Relaxed structures: Fm-3m Au(110) on Pnma NdScO3(001)

4 cells of Au(110) on 1 of NdScO3(001), with [1-10] along [100]; the film is strained by −0.3% and −2.7% in the plane and +2.5% along its normal. The learned potential PET-MAD placed the film on the substrate, for up to three pairs of terminations. DFT then relaxed up to 6 Å on each side of the interface, with the rest of the substrate held and the rest of the film rigid, and the same atoms of each slab alone.

The interface (32 Au, 14 Nd, 42 O and 14 Sc atoms), relaxed in r2SCAN+rVV10:
102
Lattice="5.7957 0 0 0 8.0038 0 0 0 44.8" pbc="T T F"
O 2.081 0.081 6.962
O 2.08 3.923 6.96
O 5.537 6.005 7.223
Nd 3.139 6.008 7.56
Nd 3.11 2.007 7.795
Sc 0.273 4.08 7.83
Sc 0.272 7.932 7.831
O 5.613 2.004 7.936
O 4.156 4.343 8.988
O 4.159 7.662 8.99
O 1.108 4.313 9.607
O 1.11 7.689 9.604
O 2.677 2.002 10.074
Sc 2.917 4.015 10.64
Nd 5.52 6.003 10.581
Sc 2.916 7.993 10.641
Nd 0.261 2.003 10.662
O 3.098 6.004 11.201
O 4.633 0.441 11.793
O 4.632 3.561 11.793
O 1.744 0.458 12.366
O 1.744 3.544 12.366
O 0.232 6.003 12.86
Nd 3.226 2.001 13.383
Sc 0 0 13.467
Sc 0 4.002 13.467
Nd 2.57 6.003 13.551
O 5.563 2.001 14.073
O 4.052 4.459 14.567
O 4.052 7.546 14.567
O 1.154 4.459 15.152
O 1.154 7.546 15.152
O 2.666 2.001 15.646
Nd 5.468 6.003 16.168
Sc 2.898 0 16.253
Nd 0.328 2.001 16.337
Sc 2.898 4.002 16.253
O 3.13 6.003 16.859
O 4.642 0.458 17.353
O 4.642 3.544 17.353
O 1.744 0.458 17.938
O 1.744 3.544 17.938
O 0.232 6.003 18.432
Sc 0 0 19.038
Nd 3.226 2.001 18.954
Sc 0 4.002 19.038
Nd 2.57 6.003 19.122
O 5.563 2.001 19.644
O 4.052 4.459 20.139
O 4.052 7.546 20.139
O 1.196 4.456 20.704
O 1.196 7.549 20.704
O 2.682 2.001 21.251
Nd 5.459 6.003 21.72
Sc 2.904 0.016 21.828
Sc 2.904 3.986 21.828
Nd 0.347 2.001 21.922
O 3.094 6.003 22.425
O 4.792 0.235 22.715
O 4.791 3.767 22.715
O 1.759 0.457 23.586
O 1.759 3.545 23.586
O 0.267 6.003 24.172
Sc 5.655 0.033 24.487
Sc 5.655 3.968 24.487
Nd 2.578 6.003 24.616
O 5.38 2.001 24.818
Nd 2.996 2.001 24.956
O 3.834 4.235 25.39
O 3.834 7.77 25.39
Au 1.267 4.011 27.395
Au 1.267 7.994 27.395
Au 4.205 4.05 27.497
Au 4.205 7.956 27.497
Au 2.705 2.001 28.757
Au 5.642 2.001 28.805
Au 2.689 6.003 28.857
Au 5.669 6.003 28.872
Au 4.186 0.015 30.306
Au 4.186 3.986 30.306
Au 1.291 0.023 30.366
Au 1.291 3.978 30.366
Au 2.745 2.001 31.813
Au 5.63 2.001 31.823
Au 2.743 6.003 31.815
Au 5.632 6.003 31.826
Au 1.287 0 33.318
Au 4.184 0 33.318
Au 1.287 4.002 33.318
Au 4.184 4.002 33.318
Au 2.739 2 34.786
Au 5.636 2 34.786
Au 2.739 6.002 34.786
Au 5.636 6.002 34.786
Au 1.29 3.999 36.37
Au 4.188 3.999 36.37
Au 1.29 8.001 36.37
Au 4.188 8.001 36.37
Au 2.741 1.998 37.708
Au 5.639 1.998 37.708
Au 2.741 6 37.708
Au 5.639 6 37.708

The slab of Pnma NdScO3(001) alone (14 Nd, 42 O and 14 Sc atoms), relaxed in r2SCAN+rVV10:
70
Lattice="5.7957 0 0 0 8.0038 0 0 0 32" pbc="T T F"
O 2.081 0.081 6.71
O 2.08 3.923 6.708
O 5.537 6.005 6.972
Nd 3.139 6.008 7.308
Nd 3.11 2.007 7.543
Sc 0.273 4.08 7.579
Sc 0.272 7.932 7.579
O 5.613 2.004 7.685
O 4.156 4.343 8.737
O 4.159 7.662 8.738
O 1.108 4.313 9.355
O 1.11 7.689 9.352
O 2.677 2.002 9.823
Nd 5.52 6.003 10.329
Nd 0.261 2.003 10.411
Sc 2.917 4.015 10.389
Sc 2.916 7.993 10.389
O 3.098 6.004 10.949
O 4.633 0.441 11.541
O 4.632 3.561 11.541
O 1.744 0.458 12.114
O 1.744 3.544 12.114
O 0.232 6.003 12.609
Nd 3.226 2.001 13.131
Sc 0 0 13.215
Sc 0 4.002 13.215
Nd 2.57 6.003 13.299
O 5.563 2.001 13.821
O 4.052 4.459 14.316
O 4.052 7.546 14.316
O 1.154 4.459 14.9
O 1.154 7.546 14.9
O 2.666 2.001 15.394
Nd 5.468 6.003 15.916
Sc 2.898 0 16.001
Sc 2.898 4.002 16.001
Nd 0.328 2.001 16.085
O 3.13 6.003 16.607
O 4.642 0.458 17.101
O 4.642 3.544 17.101
O 1.744 0.458 17.686
O 1.744 3.544 17.686
O 0.232 6.003 18.18
Nd 3.226 2.001 18.702
Sc 0 0 18.786
Sc 0 4.002 18.786
Nd 2.57 6.003 18.871
O 5.563 2.001 19.393
O 4.052 4.459 19.887
O 4.052 7.546 19.887
O 1.175 4.483 20.449
O 1.175 7.522 20.449
O 2.664 2.001 20.978
Nd 5.493 6.003 21.526
Sc 2.886 0.021 21.578
Nd 0.326 2.001 21.641
Sc 2.886 3.98 21.579
O 3.146 6.003 22.189
O 4.716 0.342 22.558
O 4.716 3.659 22.557
O 1.629 0.384 23.212
O 1.628 3.617 23.211
O 0.198 6.003 24.174
Sc 5.492 0.081 24.344
Sc 5.492 3.921 24.344
Nd 2.619 6.004 24.37
Nd 2.567 2.001 24.666
O 0.248 2.001 25.003
O 3.673 4.088 25.177
O 3.674 7.918 25.177

The strained slab of Fm-3m Au(110) alone (32 Au atoms), relaxed in r2SCAN+rVV10:
32
Lattice="5.7957 0 0 0 8.0038 0 0 0 24" pbc="T T F"
Au 1.304 -0.001 6.899
Au 4.202 -0.001 6.899
Au 1.304 4.001 6.899
Au 4.202 4.001 6.899
Au 2.752 2 8.23
Au 5.65 2 8.23
Au 2.752 6.002 8.23
Au 5.65 6.002 8.23
Au 1.301 0 9.8
Au 4.199 0 9.8
Au 1.301 4.002 9.8
Au 4.199 4.002 9.8
Au 2.749 2.001 11.247
Au 5.647 2.001 11.247
Au 2.749 6.003 11.247
Au 5.647 6.003 11.247
Au 1.3 0 12.757
Au 4.197 0 12.757
Au 1.3 4.002 12.757
Au 4.197 4.002 12.757
Au 2.752 2 14.226
Au 5.649 2 14.226
Au 2.752 6.002 14.226
Au 5.649 6.002 14.226
Au 1.303 3.999 15.81
Au 4.201 3.999 15.81
Au 1.303 8.001 15.81
Au 4.201 8.001 15.81
Au 2.754 1.998 17.148
Au 5.652 1.998 17.148
Au 2.754 6 17.148
Au 5.652 6 17.148
